Relaxed surfaces of W2SiBe3 (P63/mmc)

Miller indices refer to the conventional cell with roughly a = 4.6 Å, c = 7.3 Å. A slab's termination, or an adsorbate's site, needn't be the most stable one. Unless it was free, the lattice is the bulk crystal's, which may come from another functional.

A (0001) slab (12 Be, 4 Si and 8 W atoms), relaxed in r2SCAN with the first 8 atoms held:
24
Lattice="4.4826 0 0 -2.2413 3.8821 0 0 0 28.3739" pbc="T T F"
W 0 2.588 12.514
Si 0 0 13.003
W 2.241 1.294 13.493
Be 0 1.333 14.881
Be -1.087 3.216 14.881
Be 1.087 3.216 14.881
W 2.241 1.294 16.269
Si 0 0 16.759
Be 0 1.335 7.492
Be -1.086 3.215 7.492
Be 1.086 3.215 7.492
W 2.241 1.294 8.707
Si 0 0 9.238
W 0 2.588 9.783
Be 1.158 0.669 11.118
Be 3.325 0.669 11.118
Be 2.241 2.545 11.118
W 0 2.588 17.212
Be 1.162 0.671 18.629
Be 3.321 0.671 18.629
Be 2.241 2.541 18.629
W 0 2.588 20.038
Si 0 0 20.783
W 2.241 1.294 20.75

A (10-10) slab (18 Be, 6 Si and 12 W atoms), relaxed in r2SCAN:
36
Lattice="4.4826 0 0 0 7.5111 0 0 0 26.3862" pbc="T T F"
Si 0 3.749 7.421
Be 1.123 5.619 8.074
Be 3.359 5.619 8.074
Be 0 1.858 8.591
W 2.241 3.271 8.669
W 2.241 0.412 8.77
Be 2.241 5.601 9.853
W 0 7.048 9.878
W 0 4.251 10.019
Be 1.086 1.889 10.539
Be 3.396 1.889 10.539
Si 2.241 0.02 11.243
Si 2.241 3.762 11.234
Be 1.082 5.655 11.912
Be 3.4 5.655 11.912
W 0 0.5 12.544
W 0 3.285 12.55
Be 2.241 1.886 12.59
W 2.241 4.255 13.842
Be 0 5.641 13.796
W 2.241 7.041 13.837
Be 1.159 1.899 14.475
Be 3.324 1.899 14.475
Si 0 3.775 15.143
Si 0 0.007 15.152
Be 1.155 5.645 15.847
Be 3.328 5.645 15.847
W 2.241 0.496 16.367
Be 0 1.846 16.533
W 2.241 3.293 16.508
W 0 4.167 17.616
W 0 7.027 17.717
Be 2.241 5.613 17.795
Be 1.118 1.863 18.312
Be 3.364 1.863 18.312
Si 2.241 7.504 18.965

A (11-20) slab (30 Be, 10 Si and 20 W atoms), relaxed in r2SCAN:
60
Lattice="7.5111 0 0 0 7.7641 0 0 0 25.8794" pbc="T T F"
Be 1.878 3.435 7.503
Be 5.633 4.329 7.503
Si 0 0 8.306
Si 3.756 0 8.306
Be 1.878 1.399 8.444
Be 5.633 6.365 8.444
W 4.204 2.597 8.527
W 7.063 2.597 8.527
W 0.449 5.167 8.527
W 3.307 5.167 8.527
Be 5.633 0.644 9.543
Be 1.878 3.199 9.546
Be 5.633 4.565 9.546
Be 1.878 7.12 9.543
W 0.485 1.278 10.688
W 3.271 1.278 10.688
Be 5.633 2.533 10.656
Si 0 3.882 10.697
Si 3.756 3.882 10.697
Be 1.878 5.231 10.656
W 4.24 6.486 10.688
W 7.026 6.486 10.688
Be 5.633 0.674 11.765
Be 1.878 7.09 11.765
Be 1.878 3.211 11.863
Be 5.633 4.553 11.863
Si 0 0 12.94
Si 3.756 0 12.94
Be 1.878 1.337 12.94
W 4.247 2.593 12.94
W 7.019 2.593 12.94
W 0.492 5.171 12.94
W 3.264 5.171 12.94
Be 5.633 6.427 12.94
Be 1.878 3.211 14.017
Be 5.633 4.553 14.017
Be 5.633 0.674 14.115
Be 1.878 7.09 14.115
W 0.485 1.278 15.192
W 3.271 1.278 15.192
Be 5.633 2.533 15.224
Si 0 3.882 15.182
Si 3.756 3.882 15.182
Be 1.878 5.231 15.224
W 4.24 6.486 15.192
W 7.026 6.486 15.192
Be 5.633 0.644 16.336
Be 1.878 3.199 16.333
Be 5.633 4.565 16.333
Be 1.878 7.12 16.336
Be 1.878 1.399 17.435
W 4.204 2.597 17.352
W 7.063 2.597 17.352
W 0.449 5.167 17.352
W 3.307 5.167 17.352
Be 5.633 6.365 17.435
Si 0 0 17.574
Si 3.756 0 17.574
Be 1.878 3.435 18.376
Be 5.633 4.329 18.376

A (21-30) slab (42 Be, 14 Si and 28 W atoms), relaxed in r2SCAN with the first 38 atoms held:
84
Lattice="7.5111 0 0 0 11.8599 0 0 0 25.9305" pbc="T T F"
Si 0 8.471 10.764
Si 3.756 8.471 10.764
Be 5.633 1.283 10.972
Be 5.633 7.163 11.016
Be 1.878 11.834 11.224
W 0.489 5.93 11.253
W 3.266 5.93 11.253
W 4.245 3.389 11.743
W 7.022 3.389 11.743
Be 5.633 9.344 11.772
Be 1.878 2.156 11.98
Be 1.878 8.035 12.024
Si 0 0.847 12.232
Si 3.756 0.847 12.232
Be 5.633 5.519 12.44
Be 5.633 11.398 12.483
Be 1.878 4.21 12.691
W 0.489 10.166 12.721
W 3.266 10.166 12.721
Be 5.633 1.72 13.239
W 4.245 7.624 13.21
W 7.022 7.624 13.21
Be 1.878 6.392 13.447
Be 1.878 0.411 13.491
Si 0 5.083 13.699
Si 3.756 5.083 13.699
Be 5.633 9.755 13.907
Be 5.633 3.774 13.951
W 0.489 2.541 14.188
W 3.266 2.541 14.188
Be 1.878 8.446 14.159
W 4.245 0 14.677
W 7.022 0 14.677
Be 5.633 5.955 14.706
Be 1.878 10.627 14.914
Be 1.878 4.647 14.958
Si 0 9.318 15.166
Si 3.756 9.318 15.166
Be 5.633 8.327 7.543
Be 1.878 7.415 7.72
Si 3.782 11.844 7.845
Si 7.485 11.844 7.845
Be 5.633 10.535 8.068
W 0.449 9.343 8.402
W 3.307 9.343 8.402
Be 5.633 0.796 8.885
W 4.205 6.816 8.878
W 7.062 6.816 8.878
Be 1.878 5.611 9.032
Be 1.878 11.465 8.999
Si 3.76 4.218 9.18
Si 7.507 4.218 9.18
Be 5.633 8.933 9.499
Be 5.633 2.905 9.623
W 0.457 1.662 9.773
W 3.298 1.662 9.773
Be 1.878 7.589 9.768
Be 5.633 5.088 10.257
W 4.258 11.001 10.315
W 7.009 11.001 10.315
Be 1.878 3.793 10.493
Be 1.878 9.791 10.472
Be 5.633 2.125 15.424
Be 5.633 8.004 15.451
Be 1.878 0.844 15.67
W 0.46 6.756 15.725
W 3.296 6.756 15.725
W 4.2 4.239 16.077
W 7.066 4.239 16.077
Be 5.633 10.205 16.167
Be 1.878 3.043 16.344
Be 1.878 8.896 16.388
Si 0 1.72 16.75
Si 3.756 1.72 16.75
Be 5.633 0.333 16.903
Be 5.633 6.316 16.875
Be 1.878 5.146 16.965
W 0.437 10.981 17.056
W 3.318 10.981 17.056
W 4.205 8.511 17.512
W 7.061 8.511 17.512
Be 1.878 7.321 17.742
Be 5.633 10.405 18.211
Be 1.878 9.408 18.405

A (0001) slab (48 Be, 16 Si and 32 W atoms), relaxed in r2SCAN:
96
Lattice="4.4826 0 0 0 15.5282 0 0 0 29.7623" pbc="T T F"
Be 0 9.272 7.497
Be 1.084 11.024 7.483
Be 3.398 11.024 7.483
Be 2.241 12.988 7.505
Be 1.206 14.81 7.479
Be 3.277 14.81 7.479
W 2.241 9.099 8.828
W 0 12.968 8.784
W 2.241 1.241 8.942
Si 0 7.669 8.906
Si 2.241 3.838 8.963
W 0 5.118 9
Si 0 0.09 9.075
Si 2.241 11.664 9.248
W 0 2.601 9.746
W 2.241 6.421 9.719
W 0 10.346 9.798
W 2.241 14.268 9.811
Be 1.155 0.687 11.149
Be 3.328 0.687 11.149
Be 2.241 2.557 11.127
Be 1.083 4.542 11.127
Be 3.399 4.542 11.127
Be 0 6.403 11.109
Be 1.152 8.4 11.064
Be 3.331 8.4 11.064
Be 2.241 10.287 11.124
Be 1.078 12.327 11.129
Be 3.405 12.327 11.129
Be 0 14.212 11.107
W 2.241 6.467 12.515
W 0 10.345 12.51
W 2.241 14.235 12.544
W 0 2.584 12.56
Si 0 0.001 13.002
Si 2.241 3.881 12.977
Si 0 7.757 12.951
Si 2.241 11.641 13.008
W 2.241 1.289 13.51
W 0 5.173 13.489
W 2.241 9.057 13.482
W 0 12.939 13.479
Be 0 1.327 14.901
Be 1.086 3.215 14.882
Be 3.396 3.215 14.882
Be 2.241 5.212 14.878
Be 1.152 7.094 14.864
Be 3.331 7.094 14.864
Be 0 9.091 14.861
Be 1.086 10.979 14.88
Be 3.396 10.979 14.88
Be 2.241 12.977 14.885
Be 1.152 14.858 14.898
Be 3.331 14.858 14.898
W 2.241 1.293 16.28
W 0 5.175 16.283
W 2.241 9.053 16.252
W 0 12.937 16.273
Si 2.241 3.877 16.754
Si 0 7.765 16.76
Si 2.241 11.645 16.785
Si 0 15.521 16.811
W 2.241 6.471 17.218
W 0 10.348 17.202
W 2.241 14.231 17.248
W 0 2.581 17.252
Be 2.241 2.523 18.638
Be 1.078 4.563 18.633
Be 3.405 4.563 18.633
Be 1.155 8.451 18.614
Be 3.328 8.451 18.614
Be 2.241 10.321 18.635
Be 1.083 12.306 18.635
Be 3.399 12.306 18.635
Be 1.152 0.636 18.698
Be 3.331 0.636 18.698
Be 0 6.448 18.655
Be 0 14.167 18.653
W 0 2.582 19.964
W 2.241 6.504 19.951
W 0 10.365 20.016
W 2.241 14.185 20.043
Si 2.241 3.9 20.515
Si 0 7.854 20.688
W 2.241 9.006 20.821
Si 2.241 11.602 20.799
W 0 12.882 20.762
W 2.241 1.335 20.934
Si 0 15.433 20.856
W 0 5.204 20.979
Be 0 1.508 22.266
Be 1.084 3.26 22.279
Be 3.398 3.26 22.279
Be 2.241 5.224 22.258
Be 1.206 7.046 22.283
Be 3.277 7.046 22.283
